Relaxed structures: C2/m In2Ge2O7(110) on P3121 Se(10-10)

4 cells of In2Ge2O7(110) on 5 of Se(10-10), with [001] along [2-423]; the film is strained by +1.2% and −1.1% in the plane and +0.1% along its normal. The learned potential PET-MAD placed the film on the substrate, for up to three pairs of terminations. DFT then relaxed up to 6 Å on each side of the interface, with the rest of the substrate held and the rest of the film rigid, and the same atoms of each slab alone.

The interface (32 Ge, 32 In, 112 O and 90 Se atoms), relaxed in r2SCAN+rVV10:
266
Lattice="-8.6239 5.0312 0 -4.312 -10.0624 0 0 0 57.6" pbc="T T F"
Se -10.334 -5.137 7.254
Se -6.022 -5.137 7.254
Se -10.334 -0.106 7.254
Se -6.022 -0.106 7.254
Se -1.71 -0.106 7.254
Se -11.751 -3.433 8.033
Se -7.439 -3.433 8.033
Se -3.127 -3.433 8.033
Se -7.439 1.598 8.033
Se -3.128 1.598 8.033
Se -6.005 -6.803 8.949
Se -10.316 -1.772 8.949
Se -6.004 -1.772 8.949
Se -1.692 -1.772 8.949
Se -6.005 3.26 8.949
Se -12.48 -5.044 11.134
Se -8.168 -5.044 11.134
Se -3.856 -5.044 11.134
Se -8.168 -0.013 11.134
Se -3.856 -0.013 11.134
Se -5.294 -8.385 11.979
Se -9.606 -3.354 11.979
Se -5.294 -3.354 11.979
Se -9.606 1.677 11.979
Se -5.294 1.677 11.979
Se -8.133 -6.708 12.829
Se -3.821 -6.708 12.829
Se -8.133 -1.677 12.829
Se -3.821 -1.677 12.829
Se -8.133 3.354 12.829
Se -10.289 -5.031 14.862
Se -5.977 -5.031 14.862
Se -10.289 0 14.862
Se -5.977 0 14.862
Se -1.665 0 14.862
Se -11.762 -3.354 15.713
Se -7.45 -3.354 15.713
Se -3.138 -3.354 15.713
Se -7.45 1.677 15.713
Se -3.138 1.677 15.713
Se -5.977 -6.708 16.564
Se -10.289 -1.677 16.564
Se -5.977 -1.677 16.564
Se -1.665 -1.677 16.564
Se -5.977 3.354 16.564
Se -12.445 -5.031 18.596
Se -8.133 -5.031 18.596
Se -3.821 -5.031 18.596
Se -8.133 0 18.596
Se -3.821 0 18.596
Se -5.294 -8.385 19.447
Se -9.606 -3.354 19.447
Se -5.294 -3.354 19.447
Se -9.606 1.677 19.447
Se -5.294 1.677 19.447
Se -8.133 -6.708 20.298
Se -3.821 -6.708 20.298
Se -8.133 -1.677 20.298
Se -3.821 -1.677 20.298
Se -8.133 3.354 20.298
Se -10.289 -5.031 22.331
Se -5.977 -5.031 22.331
Se -10.289 0 22.331
Se -5.977 0 22.331
Se -1.665 0 22.331
Se -11.767 -3.346 23.142
Se -7.412 -3.355 23.23
Se -3.131 -3.344 23.16
Se -7.467 1.67 23.202
Se -3.167 1.669 23.17
Se -6.051 -6.708 24.041
Se -10.295 -1.696 24.012
Se -5.93 -1.662 24.038
Se -1.686 -1.654 24.042
Se -6.053 3.385 24.064
Se -3.851 -5.053 25.946
Se -8.074 0.039 26.106
Se -12.598 -4.854 26.198
Se -3.812 0.076 26.271
Se -8.457 -4.953 26.523
Se -5.328 -3.386 26.742
Se -9.658 1.625 26.864
Se -5.348 1.69 27.094
Se -5.349 -8.228 27.356
Se -9.449 -3.128 27.535
Se -8.299 3.404 27.704
Se -3.84 -6.485 27.837
Se -3.991 -1.729 27.807
Se -7.617 -1.566 27.833
Se -8.326 -6.722 28.203
O -3.172 1.267 29.948
O -5.098 -3.675 30.045
O -9.72 -1.121 30.009
O -7.31 3.903 30.114
O -7.858 -4.857 30.273
O -1.385 -2.514 30.333
O -5.986 0.214 30.276
O -3.739 -7.539 30.375
In -5.578 -8.433 30.699
In -9.649 -5.859 30.714
In -7.754 -0.814 30.678
In -3.21 -3.335 30.802
Ge -6.501 -4.06 31.036
Ge -4.549 0.873 30.997
Ge -11.008 -1.644 31.071
Ge -8.702 3.426 31.077
O -7.072 -2.537 31.769
O -0.714 -0.107 31.796
O -4.902 2.415 31.821
O -2.885 -5.166 31.862
O -3.789 -0.15 32.194
O -10.184 -2.589 32.285
O -5.907 -4.991 32.388
O -8.02 2.552 32.419
O -5.946 -7.838 32.681
O -10.158 -5.338 32.69
O -3.734 -2.835 32.743
O -8.11 -0.285 32.685
Ge -6.106 -6.305 33.518
Ge -10.39 -3.813 33.514
Ge -3.947 -1.281 33.511
Ge -8.253 1.233 33.542
In -7.453 -2.084 33.835
In -3.158 -4.621 33.893
In -0.981 0.433 33.856
In -5.305 2.933 33.858
O -7.67 -6.199 34.308
O -11.97 -3.677 34.276
O -5.515 -1.152 34.288
O -9.827 1.356 34.309
O -4.736 -5.881 34.536
O -9.029 -3.337 34.519
O -2.577 -0.809 34.504
O -6.874 1.672 34.542
O -5.825 -8.153 35.342
O -10.137 -5.637 35.342
O -3.669 -3.121 35.342
O -7.981 -0.606 35.342
O -6.596 -3.505 35.379
O -10.908 -0.989 35.379
O -4.44 1.526 35.379
O -8.752 4.042 35.379
In -3.883 -7.318 35.9
In -8.195 -4.802 35.9
In -1.727 -2.287 35.9
In -6.039 0.229 35.9
Ge -7.314 -8.065 36.27
Ge -11.626 -5.549 36.27
Ge -5.158 -3.034 36.27
Ge -9.47 -0.518 36.27
O -7.544 -6.544 37.118
O -11.856 -4.028 37.118
O -5.388 -1.513 37.118
O -9.7 1.003 37.118
O -4.914 -4.222 37.499
O -9.226 -1.707 37.499
O -2.758 0.809 37.499
O -7.07 3.324 37.499
O -4.477 -6.919 37.897
O -8.789 -4.404 37.897
O -2.321 -1.888 37.897
O -6.633 0.627 37.897
Ge -4.7 -5.398 38.749
Ge -9.012 -2.883 38.749
Ge -2.544 -0.367 38.749
Ge -6.856 2.149 38.749
In -3.82 -8.655 39.116
In -8.132 -6.139 39.116
In -1.664 -3.623 39.116
In -5.976 -1.108 39.116
O -3.265 -4.919 39.64
O -7.577 -2.403 39.64
O -1.109 0.112 39.64
O -5.421 2.628 39.64
O -6.198 -5.285 39.658
O -10.51 -2.77 39.658
O -4.042 -0.254 39.658
O -8.354 2.262 39.658
O -7.324 -7.549 40.635
O -4.397 -7.165 40.598
O -11.636 -5.033 40.635
O -8.709 -4.65 40.598
O -5.168 -2.517 40.635
O -2.241 -2.134 40.598
O -9.48 -0.002 40.635
O -6.553 0.382 40.598
In -6.767 -3.815 41.156
In -11.079 -1.299 41.156
In -4.611 1.216 41.156
In -8.923 3.732 41.156
Ge -5.886 -7.078 41.526
Ge -10.198 -4.562 41.526
Ge -3.73 -2.046 41.526
Ge -8.042 0.469 41.526
O -6.116 -5.556 42.374
O -10.428 -3.041 42.374
O -3.96 -0.525 42.374
O -8.272 1.99 42.374
O -5.642 -8.266 42.755
O -9.954 -5.75 42.755
O -3.486 -3.235 42.755
O -7.798 -0.719 42.755
O -3.049 -5.932 43.153
O -7.361 -3.417 43.153
O -0.893 -0.901 43.153
O -5.205 1.615 43.153
Ge -3.272 -4.411 44.005
Ge -7.584 -1.895 44.005
Ge -1.116 0.62 44.005
Ge -5.428 3.136 44.005
In -6.704 -5.151 44.372
In -11.016 -2.636 44.372
In -4.548 -0.12 44.372
In -8.86 2.395 44.372
O -3.993 -8.963 44.896
O -8.305 -6.447 44.896
O -4.77 -4.298 44.914
O -1.837 -3.931 44.896
O -9.082 -1.782 44.914
O -6.149 -1.416 44.896
O -2.614 0.734 44.914
O -6.926 3.249 44.914
O -5.866 -6.6 45.778
O -10.178 -4.085 45.778
O -3.71 -1.569 45.778
O -8.022 0.946 45.778
O -2.929 -6.282 45.98
O -7.241 -3.766 45.98
O -0.773 -1.251 45.98
O -5.085 1.265 45.98
In -7.465 -7.842 46.417
In -11.777 -5.327 46.417
In -5.309 -2.811 46.417
In -9.621 -0.296 46.417
Ge -4.49 -6.145 46.77
Ge -8.802 -3.629 46.77
Ge -2.334 -1.113 46.77
Ge -6.646 1.402 46.77
O -4.649 -4.578 47.533
O -8.961 -2.062 47.533
O -2.493 0.454 47.533
O -6.805 2.969 47.533
O -4.668 -7.295 48.067
O -8.979 -4.779 48.067
O -2.512 -2.264 48.067
O -6.824 0.252 48.067
O -7.818 -7.331 48.484
O -12.13 -4.816 48.484
O -5.662 -2.3 48.484
O -9.974 0.215 48.484
Ge -3.983 -8.33 49.305
Ge -8.295 -5.814 49.305
Ge -1.827 -3.298 49.305
Ge -6.139 -0.783 49.305
In -5.119 -4.109 49.507
In -9.431 -1.594 49.507
In -2.963 0.922 49.507
In -7.275 3.437 49.507
O -6.882 -5.059 50.026
O -11.194 -2.544 50.026
O -4.726 -0.028 50.026
O -9.038 2.488 50.026
O -5.385 -8.775 50.28
O -9.697 -6.259 50.28
O -3.229 -3.744 50.28
O -7.541 -1.228 50.28

The strained slab of C2/m In2Ge2O7(110) alone (32 Ge, 32 In and 112 O atoms), relaxed in r2SCAN+rVV10:
176
Lattice="-8.6239 5.0312 0 -4.312 -10.0624 0 0 0 33.6" pbc="T T F"
O -5.211 -3.677 6.663
O -9.523 -1.161 6.663
O -3.055 1.354 6.663
O -7.367 3.87 6.663
O -3.709 -7.401 6.935
O -8.021 -4.886 6.935
O -1.553 -2.37 6.934
O -5.865 0.145 6.934
In -5.479 -8.345 7.43
In -9.79 -5.83 7.43
In -3.323 -3.314 7.429
In -7.635 -0.798 7.429
Ge -6.608 -4.12 7.644
Ge -10.92 -1.605 7.644
Ge -4.452 0.911 7.644
Ge -8.764 3.426 7.644
O -2.782 -5.116 8.458
O -7.094 -2.601 8.458
O -0.626 -0.085 8.458
O -4.938 2.43 8.458
O -5.916 -5.131 8.896
O -10.228 -2.615 8.896
O -3.76 -0.1 8.896
O -8.072 2.416 8.896
O -5.945 -7.862 9.396
O -10.257 -5.346 9.396
O -3.789 -2.831 9.396
O -8.101 -0.315 9.396
Ge -6.108 -6.301 10.173
Ge -10.42 -3.785 10.173
Ge -3.952 -1.27 10.173
Ge -8.264 1.246 10.173
In -3.138 -4.603 10.521
In -7.45 -2.088 10.521
In -0.982 0.428 10.521
In -5.294 2.943 10.521
O -7.674 -6.162 10.955
O -11.986 -3.647 10.955
O -5.518 -1.131 10.955
O -9.83 1.385 10.955
O -4.732 -5.844 11.167
O -9.044 -3.329 11.167
O -2.576 -0.813 11.167
O -6.888 1.703 11.167
O -5.83 -8.135 12.007
O -10.142 -5.619 12.007
O -6.602 -3.487 12.045
O -3.674 -3.104 12.007
O -10.914 -0.972 12.045
O -7.986 -0.588 12.007
O -4.446 1.544 12.045
O -8.758 4.059 12.045
In -3.889 -7.3 12.566
In -8.2 -4.785 12.566
In -1.733 -2.269 12.566
In -6.044 0.246 12.566
Ge -7.319 -8.047 12.935
Ge -11.631 -5.532 12.935
Ge -5.163 -3.016 12.935
Ge -9.475 -0.501 12.935
O -7.55 -6.526 13.783
O -11.862 -4.011 13.783
O -5.394 -1.495 13.783
O -9.706 1.02 13.783
O -4.92 -4.205 14.165
O -9.232 -1.689 14.165
O -2.764 0.827 14.165
O -7.076 3.342 14.165
O -4.482 -6.902 14.563
O -8.794 -4.386 14.563
O -2.326 -1.871 14.563
O -6.638 0.645 14.563
Ge -4.705 -5.381 15.415
Ge -9.017 -2.865 15.415
Ge -2.549 -0.349 15.415
Ge -6.861 2.166 15.415
In -3.826 -8.637 15.781
In -8.138 -6.121 15.781
In -1.67 -3.606 15.781
In -5.982 -1.09 15.781
O -6.203 -5.268 16.324
O -3.27 -4.901 16.305
O -10.515 -2.752 16.324
O -7.582 -2.386 16.305
O -4.047 -0.236 16.324
O -1.114 0.13 16.305
O -8.359 2.279 16.324
O -5.426 2.646 16.305
O -7.33 -7.531 17.301
O -4.402 -7.148 17.263
O -11.642 -5.015 17.301
O -8.714 -4.632 17.263
O -5.174 -2.5 17.301
O -2.246 -2.116 17.263
O -9.486 0.016 17.301
O -6.558 0.399 17.263
In -6.772 -3.797 17.822
In -11.084 -1.282 17.822
In -4.617 1.234 17.822
In -8.928 3.749 17.822
Ge -5.891 -7.06 18.191
Ge -10.203 -4.544 18.191
Ge -3.735 -2.029 18.191
Ge -8.047 0.487 18.191
O -6.122 -5.539 19.04
O -10.434 -3.023 19.04
O -3.966 -0.508 19.04
O -8.278 2.008 19.04
O -5.648 -8.248 19.421
O -9.96 -5.733 19.421
O -3.492 -3.217 19.421
O -7.804 -0.702 19.421
O -3.054 -5.914 19.819
O -7.366 -3.399 19.819
O -0.898 -0.883 19.819
O -5.21 1.632 19.819
Ge -3.277 -4.393 20.671
Ge -7.589 -1.878 20.671
Ge -1.121 0.638 20.671
Ge -5.433 3.153 20.671
In -6.71 -5.134 21.037
In -11.022 -2.618 21.037
In -4.554 -0.103 21.037
In -8.866 2.413 21.037
O -3.998 -8.945 21.561
O -8.31 -6.429 21.561
O -4.775 -4.28 21.58
O -1.842 -3.914 21.561
O -9.087 -1.764 21.58
O -6.154 -1.398 21.561
O -2.619 0.751 21.58
O -6.931 3.267 21.58
O -5.871 -6.583 22.444
O -10.183 -4.067 22.444
O -3.715 -1.552 22.444
O -8.027 0.964 22.444
O -2.934 -6.264 22.646
O -7.246 -3.749 22.646
O -0.778 -1.233 22.646
O -5.09 1.282 22.646
In -7.47 -7.825 23.083
In -11.782 -5.309 23.083
In -5.314 -2.794 23.083
In -9.626 -0.278 23.083
Ge -4.495 -6.127 23.435
Ge -8.807 -3.611 23.435
Ge -2.339 -1.096 23.435
Ge -6.651 1.42 23.435
O -4.654 -4.56 24.198
O -8.966 -2.044 24.198
O -2.498 0.471 24.198
O -6.81 2.987 24.198
O -4.673 -7.277 24.732
O -8.985 -4.761 24.732
O -2.517 -2.246 24.732
O -6.829 0.27 24.732
O -7.824 -7.314 25.15
O -12.136 -4.798 25.15
O -5.668 -2.283 25.15
O -9.98 0.233 25.15
Ge -3.989 -8.312 25.971
Ge -8.301 -5.796 25.971
Ge -1.833 -3.281 25.971
Ge -6.145 -0.765 25.971
In -5.124 -4.092 26.172
In -9.436 -1.576 26.172
In -2.968 0.939 26.172
In -7.28 3.455 26.172
O -6.888 -5.042 26.692
O -11.199 -2.526 26.692
O -4.732 -0.01 26.692
O -9.043 2.505 26.692
O -5.391 -8.758 26.945
O -9.703 -6.242 26.945
O -3.235 -3.726 26.945
O -7.547 -1.211 26.945
